Relaxed surfaces of Li2Mg3W5N10 (R3m)

Miller indices refer to the conventional cell with roughly a = 2.9 Å, c = 79.0 Å. A slab's termination, or an adsorbate's site, needn't be the most stable one. Unless it was free, the lattice is the bulk crystal's, which may come from another functional.

A (0001) slab (4 Li, 6 Mg, 20 N and 10 W atoms), relaxed in r2SCAN with the first 30 atoms held:
40
Lattice="2.912 0 0 0 5.0437 0 0 0 41.1222" pbc="T T F"
N 0 1.681 11.29
N 1.456 4.203 11.29
Mg 0 0 12.601
Mg 1.456 2.522 12.601
N 1.456 0.841 13.983
N 0 3.362 13.983
W 0 1.681 15.266
W 1.456 4.203 15.266
N 1.456 0.841 16.551
N 0 3.362 16.551
Mg 0 0 17.927
Mg 1.456 2.522 17.927
N 0 1.681 19.243
N 1.456 4.203 19.243
W 1.456 0.841 20.559
W 0 3.362 20.559
N 0 1.681 21.748
N 1.456 4.203 21.748
Li 0 0 23.119
Li 1.456 2.522 23.119
N 1.456 0.841 24.651
N 0 3.362 24.651
W 0 0 25.841
W 1.456 2.522 25.841
N 1.456 0.841 27.152
N 0 3.362 27.152
Mg 0 1.681 28.498
Mg 1.456 4.203 28.498
N 0 0 29.849
N 1.456 2.522 29.849
Li 0 5.039 7.766
N 0 1.656 8.814
N 1.456 4.214 8.758
W 1.456 0.851 9.983
W 0 3.347 9.961
W 1.456 0.83 31.148
W 0 3.379 31.169
N 0 0.027 32.317
N 1.456 2.512 32.372
Li 0 1.688 33.367

A (0001) slab with H added as an adsorbate (1 H, 8 Li, 12 Mg, 40 N and 20 W atoms), relaxed in r2SCAN with the first 70 atoms held:
81
Lattice="2.912 5.0437 0 -2.912 5.0437 0 0 0 41.1222" pbc="T T F"
Li 0 5.039 6.516
Li 0 10.083 6.516
N -1.456 4.214 7.508
N 1.456 4.214 7.508
N 0 1.656 7.564
N 0 6.7 7.564
W 0 3.347 8.711
W -1.456 5.894 8.733
W 1.456 5.894 8.733
W 0 8.391 8.711
N 0 1.681 10.04
N -1.456 4.203 10.04
N 1.456 4.203 10.04
N 0 6.725 10.04
Mg 0 0 11.351
Mg -1.456 2.522 11.351
Mg 1.456 2.522 11.351
Mg 0 5.044 11.351
N 0 3.362 12.733
N -1.456 5.884 12.733
N 1.456 5.884 12.733
N 0 8.406 12.733
W 0 1.681 14.016
W -1.456 4.203 14.016
W 1.456 4.203 14.016
W 0 6.725 14.016
N 0 3.362 15.301
N -1.456 5.884 15.301
N 1.456 5.884 15.301
N 0 8.406 15.301
Mg 0 0 16.677
Mg -1.456 2.522 16.677
Mg 1.456 2.522 16.677
Mg 0 5.044 16.677
N 0 1.681 17.993
N -1.456 4.203 17.993
N 1.456 4.203 17.993
N 0 6.725 17.993
W 0 3.362 19.309
W -1.456 5.884 19.309
W 1.456 5.884 19.309
W 0 8.406 19.309
N 0 1.681 20.498
N -1.456 4.203 20.498
N 1.456 4.203 20.498
N 0 6.725 20.498
Li 0 0 21.869
Li -1.456 2.522 21.869
Li 1.456 2.522 21.869
Li 0 5.044 21.869
N 0 3.362 23.401
N -1.456 5.884 23.401
N 1.456 5.884 23.401
N 0 8.406 23.401
W 0 0 24.591
W -1.456 2.522 24.591
W 1.456 2.522 24.591
W 0 5.044 24.591
N 0 3.362 25.902
N -1.456 5.884 25.902
N 1.456 5.884 25.902
N 0 8.406 25.902
Mg 0 1.681 27.248
Mg -1.456 4.203 27.248
Mg 1.456 4.203 27.248
Mg 0 6.725 27.248
N 0 0 28.599
N -1.456 2.522 28.599
N 1.456 2.522 28.599
N 0 5.044 28.599
W 0 3.362 29.868
W -1.445 5.891 29.891
W 1.445 5.891 29.891
W 0 8.393 29.891
N 0 0 31.084
N -1.44 2.531 31.125
N 1.44 2.531 31.125
N 0 5.026 31.124
Li 0 6.724 32.085
H 0 10.086 32.093
Li 0 3.363 32.302

A (0001) slab with H added as an adsorbate (1 H, 8 Li, 12 Mg, 40 N and 20 W atoms), relaxed in r2SCAN with the first 70 atoms held:
81
Lattice="2.912 5.0437 0 -2.912 5.0437 0 0 0 41.1222" pbc="T T F"
Li 0 1.688 6.505
Li 0 6.732 6.505
N -1.456 7.555 7.501
N 1.456 7.555 7.501
N 0 0.027 7.555
N 0 5.07 7.555
W 0 3.379 8.703
W -1.456 5.873 8.724
W 1.456 5.873 8.724
W 0 8.423 8.703
N 0 0 10.023
N -1.456 2.522 10.023
N 1.456 2.522 10.023
N 0 5.044 10.023
Mg 0 1.681 11.375
Mg -1.456 4.203 11.375
Mg 1.456 4.203 11.375
Mg 0 6.725 11.375
N 0 3.362 12.721
N -1.456 5.884 12.721
N 1.456 5.884 12.721
N 0 8.406 12.721
W 0 0 14.031
W -1.456 2.522 14.031
W 1.456 2.522 14.031
W 0 5.044 14.031
N 0 3.362 15.221
N -1.456 5.884 15.221
N 1.456 5.884 15.221
N 0 8.406 15.221
Li 0 0 16.753
Li -1.456 2.522 16.753
Li 1.456 2.522 16.753
Li 0 5.044 16.753
N 0 1.681 18.124
N -1.456 4.203 18.124
N 1.456 4.203 18.124
N 0 6.725 18.124
W 0 3.362 19.313
W -1.456 5.884 19.313
W 1.456 5.884 19.313
W 0 8.406 19.313
N 0 1.681 20.629
N -1.456 4.203 20.629
N 1.456 4.203 20.629
N 0 6.725 20.629
Mg 0 0 21.946
Mg -1.456 2.522 21.946
Mg 1.456 2.522 21.946
Mg 0 5.044 21.946
N 0 3.362 23.321
N -1.456 5.884 23.321
N 1.456 5.884 23.321
N 0 8.406 23.321
W 0 1.681 24.606
W -1.456 4.203 24.606
W 1.456 4.203 24.606
W 0 6.725 24.606
N 0 3.362 25.89
N -1.456 5.884 25.89
N 1.456 5.884 25.89
N 0 8.406 25.89
Mg 0 0 27.271
Mg -1.456 2.522 27.271
Mg 1.456 2.522 27.271
Mg 0 5.044 27.271
N 0 1.681 28.582
N -1.456 4.203 28.582
N 1.456 4.203 28.582
N 0 6.725 28.582
W 0 3.375 29.886
W -1.445 5.878 29.886
W 1.445 5.878 29.886
W 0 8.406 29.864
N 0 1.681 31.08
N -1.471 4.194 31.12
N 1.471 4.194 31.12
N 0 6.742 31.119
H 0 1.682 32.09
Li 0 5.045 32.084
Li 0 8.405 32.297

A (0001) slab (8 Li, 12 Mg, 40 N and 20 W atoms), relaxed in r2SCAN with the first 70 atoms held:
80
Lattice="2.912 5.0437 0 -2.912 5.0437 0 0 0 41.1222" pbc="T T F"
Li 0 5.039 6.516
Li 0 10.083 6.516
N -1.456 4.214 7.508
N 1.456 4.214 7.508
N 0 1.656 7.564
N 0 6.7 7.564
W 0 3.347 8.711
W -1.456 5.894 8.733
W 1.456 5.894 8.733
W 0 8.391 8.711
N 0 1.681 10.04
N -1.456 4.203 10.04
N 1.456 4.203 10.04
N 0 6.725 10.04
Mg 0 0 11.351
Mg -1.456 2.522 11.351
Mg 1.456 2.522 11.351
Mg 0 5.044 11.351
N 0 3.362 12.733
N -1.456 5.884 12.733
N 1.456 5.884 12.733
N 0 8.406 12.733
W 0 1.681 14.016
W -1.456 4.203 14.016
W 1.456 4.203 14.016
W 0 6.725 14.016
N 0 3.362 15.301
N -1.456 5.884 15.301
N 1.456 5.884 15.301
N 0 8.406 15.301
Mg 0 0 16.677
Mg -1.456 2.522 16.677
Mg 1.456 2.522 16.677
Mg 0 5.044 16.677
N 0 1.681 17.993
N -1.456 4.203 17.993
N 1.456 4.203 17.993
N 0 6.725 17.993
W 0 3.362 19.309
W -1.456 5.884 19.309
W 1.456 5.884 19.309
W 0 8.406 19.309
N 0 1.681 20.498
N -1.456 4.203 20.498
N 1.456 4.203 20.498
N 0 6.725 20.498
Li 0 0 21.869
Li -1.456 2.522 21.869
Li 1.456 2.522 21.869
Li 0 5.044 21.869
N 0 3.362 23.401
N -1.456 5.884 23.401
N 1.456 5.884 23.401
N 0 8.406 23.401
W 0 0 24.591
W -1.456 2.522 24.591
W 1.456 2.522 24.591
W 0 5.044 24.591
N 0 3.362 25.902
N -1.456 5.884 25.902
N 1.456 5.884 25.902
N 0 8.406 25.902
Mg 0 1.681 27.248
Mg -1.456 4.203 27.248
Mg 1.456 4.203 27.248
Mg 0 6.725 27.248
N 0 0 28.599
N -1.456 2.522 28.599
N 1.456 2.522 28.599
N 0 5.044 28.599
W 0 3.362 29.866
W -1.469 5.877 29.922
W 1.469 5.877 29.922
W 0 8.421 29.922
N 0 0 31.034
N -1.431 2.536 31.122
N 1.431 2.536 31.122
N 0 5.014 31.122
Li 0 6.725 32.112
Li 0 3.362 32.315

A (0001) slab with Cl added as an adsorbate (1 Cl, 8 Li, 12 Mg, 40 N and 20 W atoms), relaxed in r2SCAN with the first 70 atoms held:
81
Lattice="2.912 5.0437 0 -2.912 5.0437 0 0 0 41.1222" pbc="T T F"
Li 0 1.688 6.505
Li 0 6.732 6.505
N -1.456 7.555 7.501
N 1.456 7.555 7.501
N 0 0.027 7.555
N 0 5.07 7.555
W 0 3.379 8.703
W -1.456 5.873 8.724
W 1.456 5.873 8.724
W 0 8.423 8.703
N 0 0 10.023
N -1.456 2.522 10.023
N 1.456 2.522 10.023
N 0 5.044 10.023
Mg 0 1.681 11.375
Mg -1.456 4.203 11.375
Mg 1.456 4.203 11.375
Mg 0 6.725 11.375
N 0 3.362 12.721
N -1.456 5.884 12.721
N 1.456 5.884 12.721
N 0 8.406 12.721
W 0 0 14.031
W -1.456 2.522 14.031
W 1.456 2.522 14.031
W 0 5.044 14.031
N 0 3.362 15.221
N -1.456 5.884 15.221
N 1.456 5.884 15.221
N 0 8.406 15.221
Li 0 0 16.753
Li -1.456 2.522 16.753
Li 1.456 2.522 16.753
Li 0 5.044 16.753
N 0 1.681 18.124
N -1.456 4.203 18.124
N 1.456 4.203 18.124
N 0 6.725 18.124
W 0 3.362 19.313
W -1.456 5.884 19.313
W 1.456 5.884 19.313
W 0 8.406 19.313
N 0 1.681 20.629
N -1.456 4.203 20.629
N 1.456 4.203 20.629
N 0 6.725 20.629
Mg 0 0 21.946
Mg -1.456 2.522 21.946
Mg 1.456 2.522 21.946
Mg 0 5.044 21.946
N 0 3.362 23.321
N -1.456 5.884 23.321
N 1.456 5.884 23.321
N 0 8.406 23.321
W 0 1.681 24.606
W -1.456 4.203 24.606
W 1.456 4.203 24.606
W 0 6.725 24.606
N 0 3.362 25.89
N -1.456 5.884 25.89
N 1.456 5.884 25.89
N 0 8.406 25.89
Mg 0 0 27.271
Mg -1.456 2.522 27.271
Mg 1.456 2.522 27.271
Mg 0 5.044 27.271
N 0 1.681 28.582
N -1.456 4.203 28.582
N 1.456 4.203 28.582
N 0 6.725 28.582
W -0.001 3.352 29.926
W -1.456 5.891 29.922
W 1.456 5.889 29.912
W 0.001 8.396 29.926
N -0.002 1.654 31.036
N 0.002 6.698 31.036
N -1.456 4.223 31.091
N 1.456 4.216 31.06
Li 0.079 5.028 32.503
Li 2.833 5.028 32.503
Cl 1.456 5.465 34.153

A (0001) slab with Cl added as an adsorbate (1 Cl, 8 Li, 12 Mg, 40 N and 20 W atoms), relaxed in r2SCAN with the first 70 atoms held:
81
Lattice="2.912 5.0437 0 -2.912 5.0437 0 0 0 41.1222" pbc="T T F"
Li 0 1.688 6.505
Li 0 6.732 6.505
N -1.456 7.555 7.501
N 1.456 7.555 7.501
N 0 0.027 7.555
N 0 5.07 7.555
W 0 3.379 8.703
W -1.456 5.873 8.724
W 1.456 5.873 8.724
W 0 8.423 8.703
N 0 0 10.023
N -1.456 2.522 10.023
N 1.456 2.522 10.023
N 0 5.044 10.023
Mg 0 1.681 11.375
Mg -1.456 4.203 11.375
Mg 1.456 4.203 11.375
Mg 0 6.725 11.375
N 0 3.362 12.721
N -1.456 5.884 12.721
N 1.456 5.884 12.721
N 0 8.406 12.721
W 0 0 14.031
W -1.456 2.522 14.031
W 1.456 2.522 14.031
W 0 5.044 14.031
N 0 3.362 15.221
N -1.456 5.884 15.221
N 1.456 5.884 15.221
N 0 8.406 15.221
Li 0 0 16.753
Li -1.456 2.522 16.753
Li 1.456 2.522 16.753
Li 0 5.044 16.753
N 0 1.681 18.124
N -1.456 4.203 18.124
N 1.456 4.203 18.124
N 0 6.725 18.124
W 0 3.362 19.313
W -1.456 5.884 19.313
W 1.456 5.884 19.313
W 0 8.406 19.313
N 0 1.681 20.629
N -1.456 4.203 20.629
N 1.456 4.203 20.629
N 0 6.725 20.629
Mg 0 0 21.946
Mg -1.456 2.522 21.946
Mg 1.456 2.522 21.946
Mg 0 5.044 21.946
N 0 3.362 23.321
N -1.456 5.884 23.321
N 1.456 5.884 23.321
N 0 8.406 23.321
W 0 1.681 24.606
W -1.456 4.203 24.606
W 1.456 4.203 24.606
W 0 6.725 24.606
N 0 3.362 25.89
N -1.456 5.884 25.89
N 1.456 5.884 25.89
N 0 8.406 25.89
Mg 0 0 27.271
Mg -1.456 2.522 27.271
Mg 1.456 2.522 27.271
Mg 0 5.044 27.271
N 0 1.681 28.582
N -1.456 4.203 28.582
N 1.456 4.203 28.582
N 0 6.725 28.582
W 0 3.363 29.901
W -1.451 5.887 29.933
W 1.451 5.887 29.933
W 0 8.398 29.911
N 0 6.721 31.014
N 0 1.68 31.094
N -1.451 4.188 31.066
N 1.451 4.188 31.066
Li 0 9.778 32.476
Li 0 3.129 32.691
Cl 0 8.043 33.857

A (0001) slab (8 Li, 12 Mg, 40 N and 20 W atoms), relaxed in r2SCAN with the first 70 atoms held:
80
Lattice="2.912 5.0437 0 -2.912 5.0437 0 0 0 41.1222" pbc="T T F"
Li 0 5.039 6.516
Li 0 10.083 6.516
N -1.456 4.214 7.508
N 1.456 4.214 7.508
N 0 1.656 7.564
N 0 6.7 7.564
W 0 3.347 8.711
W -1.456 5.894 8.733
W 1.456 5.894 8.733
W 0 8.391 8.711
N 0 1.681 10.04
N -1.456 4.203 10.04
N 1.456 4.203 10.04
N 0 6.725 10.04
Mg 0 0 11.351
Mg -1.456 2.522 11.351
Mg 1.456 2.522 11.351
Mg 0 5.044 11.351
N 0 3.362 12.733
N -1.456 5.884 12.733
N 1.456 5.884 12.733
N 0 8.406 12.733
W 0 1.681 14.016
W -1.456 4.203 14.016
W 1.456 4.203 14.016
W 0 6.725 14.016
N 0 3.362 15.301
N -1.456 5.884 15.301
N 1.456 5.884 15.301
N 0 8.406 15.301
Mg 0 0 16.677
Mg -1.456 2.522 16.677
Mg 1.456 2.522 16.677
Mg 0 5.044 16.677
N 0 1.681 17.993
N -1.456 4.203 17.993
N 1.456 4.203 17.993
N 0 6.725 17.993
W 0 3.362 19.309
W -1.456 5.884 19.309
W 1.456 5.884 19.309
W 0 8.406 19.309
N 0 1.681 20.498
N -1.456 4.203 20.498
N 1.456 4.203 20.498
N 0 6.725 20.498
Li 0 0 21.869
Li -1.456 2.522 21.869
Li 1.456 2.522 21.869
Li 0 5.044 21.869
N 0 3.362 23.401
N -1.456 5.884 23.401
N 1.456 5.884 23.401
N 0 8.406 23.401
W 0 0 24.591
W -1.456 2.522 24.591
W 1.456 2.522 24.591
W 0 5.044 24.591
N 0 3.362 25.902
N -1.456 5.884 25.902
N 1.456 5.884 25.902
N 0 8.406 25.902
Mg 0 1.681 27.248
Mg -1.456 4.203 27.248
Mg 1.456 4.203 27.248
Mg 0 6.725 27.248
N 0 0 28.599
N -1.456 2.522 28.599
N 1.456 2.522 28.599
N 0 5.044 28.599
W 0 3.38 29.919
W -1.456 5.873 29.899
W 1.456 5.873 29.899
W 0 8.424 29.919
N 0 0.029 31.068
N 0 5.073 31.068
N -1.456 7.557 31.122
N 1.456 7.557 31.123
Li 0 1.692 32.117
Li 0 6.736 32.117

A (0001) slab (8 Li, 12 Mg, 40 N and 20 W atoms), relaxed in HSE06+D4 with the first 70 atoms held:
80
Lattice="2.912 5.0437 0 -2.912 5.0437 0 0 0 41.1222" pbc="T T F"
Li 0 5.039 6.516
Li 0 10.083 6.516
N -1.456 4.214 7.508
N 1.456 4.214 7.508
N 0 1.656 7.564
N 0 6.7 7.564
W 0 3.347 8.711
W -1.456 5.894 8.733
W 1.456 5.894 8.733
W 0 8.391 8.711
N 0 1.681 10.04
N -1.456 4.203 10.04
N 1.456 4.203 10.04
N 0 6.725 10.04
Mg 0 0 11.351
Mg -1.456 2.522 11.351
Mg 1.456 2.522 11.351
Mg 0 5.044 11.351
N 0 3.362 12.733
N -1.456 5.884 12.733
N 1.456 5.884 12.733
N 0 8.406 12.733
W 0 1.681 14.016
W -1.456 4.203 14.016
W 1.456 4.203 14.016
W 0 6.725 14.016
N 0 3.362 15.301
N -1.456 5.884 15.301
N 1.456 5.884 15.301
N 0 8.406 15.301
Mg 0 0 16.677
Mg -1.456 2.522 16.677
Mg 1.456 2.522 16.677
Mg 0 5.044 16.677
N 0 1.681 17.993
N -1.456 4.203 17.993
N 1.456 4.203 17.993
N 0 6.725 17.993
W 0 3.362 19.309
W -1.456 5.884 19.309
W 1.456 5.884 19.309
W 0 8.406 19.309
N 0 1.681 20.498
N -1.456 4.203 20.498
N 1.456 4.203 20.498
N 0 6.725 20.498
Li 0 0 21.869
Li -1.456 2.522 21.869
Li 1.456 2.522 21.869
Li 0 5.044 21.869
N 0 3.362 23.401
N -1.456 5.884 23.401
N 1.456 5.884 23.401
N 0 8.406 23.401
W 0 0 24.591
W -1.456 2.522 24.591
W 1.456 2.522 24.591
W 0 5.044 24.591
N 0 3.362 25.902
N -1.456 5.884 25.902
N 1.456 5.884 25.902
N 0 8.406 25.902
Mg 0 1.681 27.248
Mg -1.456 4.203 27.248
Mg 1.456 4.203 27.248
Mg 0 6.725 27.248
N 0 0 28.599
N -1.456 2.522 28.599
N 1.456 2.522 28.599
N 0 5.044 28.599
W 0 3.382 29.897
W -1.456 5.874 29.881
W 1.456 5.874 29.881
W 0 8.426 29.897
N 0 0.031 31.032
N 0 5.075 31.032
N -1.456 7.555 31.09
N 1.456 7.555 31.09
Li 0 1.693 32.075
Li 0 6.737 32.075

A (0001) slab with H added as an adsorbate (1 H, 8 Li, 12 Mg, 40 N and 20 W atoms), relaxed in HSE06+D4 with the first 70 atoms held:
81
Lattice="2.912 5.0437 0 -2.912 5.0437 0 0 0 41.1222" pbc="T T F"
Li 0 5.039 6.516
Li 0 10.083 6.516
N -1.456 4.214 7.508
N 1.456 4.214 7.508
N 0 1.656 7.564
N 0 6.7 7.564
W 0 3.347 8.711
W -1.456 5.894 8.733
W 1.456 5.894 8.733
W 0 8.391 8.711
N 0 1.681 10.04
N -1.456 4.203 10.04
N 1.456 4.203 10.04
N 0 6.725 10.04
Mg 0 0 11.351
Mg -1.456 2.522 11.351
Mg 1.456 2.522 11.351
Mg 0 5.044 11.351
N 0 3.362 12.733
N -1.456 5.884 12.733
N 1.456 5.884 12.733
N 0 8.406 12.733
W 0 1.681 14.016
W -1.456 4.203 14.016
W 1.456 4.203 14.016
W 0 6.725 14.016
N 0 3.362 15.301
N -1.456 5.884 15.301
N 1.456 5.884 15.301
N 0 8.406 15.301
Mg 0 0 16.677
Mg -1.456 2.522 16.677
Mg 1.456 2.522 16.677
Mg 0 5.044 16.677
N 0 1.681 17.993
N -1.456 4.203 17.993
N 1.456 4.203 17.993
N 0 6.725 17.993
W 0 3.362 19.309
W -1.456 5.884 19.309
W 1.456 5.884 19.309
W 0 8.406 19.309
N 0 1.681 20.498
N -1.456 4.203 20.498
N 1.456 4.203 20.498
N 0 6.725 20.498
Li 0 0 21.869
Li -1.456 2.522 21.869
Li 1.456 2.522 21.869
Li 0 5.044 21.869
N 0 3.362 23.401
N -1.456 5.884 23.401
N 1.456 5.884 23.401
N 0 8.406 23.401
W 0 0 24.591
W -1.456 2.522 24.591
W 1.456 2.522 24.591
W 0 5.044 24.591
N 0 3.362 25.902
N -1.456 5.884 25.902
N 1.456 5.884 25.902
N 0 8.406 25.902
Mg 0 1.681 27.248
Mg -1.456 4.203 27.248
Mg 1.456 4.203 27.248
Mg 0 6.725 27.248
N 0 0 28.599
N -1.456 2.522 28.599
N 1.456 2.522 28.599
N 0 5.044 28.599
W 0 3.362 29.848
W -1.444 5.891 29.871
W 1.444 5.891 29.871
W 0 8.393 29.871
N 0 0 31.053
N -1.44 2.531 31.095
N 1.44 2.531 31.095
N 0 5.025 31.095
Li 0 6.725 32.037
H 0 0 32.059
Li 0 3.362 32.263

A (0001) slab with Cl added as an adsorbate (1 Cl, 8 Li, 12 Mg, 40 N and 20 W atoms), relaxed in HSE06+D4 with the first 70 atoms held:
81
Lattice="2.912 5.0437 0 -2.912 5.0437 0 0 0 41.1222" pbc="T T F"
Li 0 1.688 6.505
Li 0 6.732 6.505
N -1.456 7.555 7.501
N 1.456 7.555 7.501
N 0 0.027 7.555
N 0 5.07 7.555
W 0 3.379 8.703
W -1.456 5.873 8.724
W 1.456 5.873 8.724
W 0 8.423 8.703
N 0 0 10.023
N -1.456 2.522 10.023
N 1.456 2.522 10.023
N 0 5.044 10.023
Mg 0 1.681 11.375
Mg -1.456 4.203 11.375
Mg 1.456 4.203 11.375
Mg 0 6.725 11.375
N 0 3.362 12.721
N -1.456 5.884 12.721
N 1.456 5.884 12.721
N 0 8.406 12.721
W 0 0 14.031
W -1.456 2.522 14.031
W 1.456 2.522 14.031
W 0 5.044 14.031
N 0 3.362 15.221
N -1.456 5.884 15.221
N 1.456 5.884 15.221
N 0 8.406 15.221
Li 0 0 16.753
Li -1.456 2.522 16.753
Li 1.456 2.522 16.753
Li 0 5.044 16.753
N 0 1.681 18.124
N -1.456 4.203 18.124
N 1.456 4.203 18.124
N 0 6.725 18.124
W 0 3.362 19.313
W -1.456 5.884 19.313
W 1.456 5.884 19.313
W 0 8.406 19.313
N 0 1.681 20.629
N -1.456 4.203 20.629
N 1.456 4.203 20.629
N 0 6.725 20.629
Mg 0 0 21.946
Mg -1.456 2.522 21.946
Mg 1.456 2.522 21.946
Mg 0 5.044 21.946
N 0 3.362 23.321
N -1.456 5.884 23.321
N 1.456 5.884 23.321
N 0 8.406 23.321
W 0 1.681 24.606
W -1.456 4.203 24.606
W 1.456 4.203 24.606
W 0 6.725 24.606
N 0 3.362 25.89
N -1.456 5.884 25.89
N 1.456 5.884 25.89
N 0 8.406 25.89
Mg 0 0 27.271
Mg -1.456 2.522 27.271
Mg 1.456 2.522 27.271
Mg 0 5.044 27.271
N 0 1.681 28.582
N -1.456 4.203 28.582
N 1.456 4.203 28.582
N 0 6.725 28.582
W -0.001 3.353 29.908
W -1.456 5.891 29.902
W 1.456 5.889 29.892
W 0.001 8.396 29.908
N -0.001 1.654 31.002
N 1.456 4.215 31.027
N 0.001 6.697 31.002
N -1.456 4.222 31.059
Li 0.079 5.03 32.462
Li 2.833 5.03 32.462
Cl 1.456 5.489 34.076
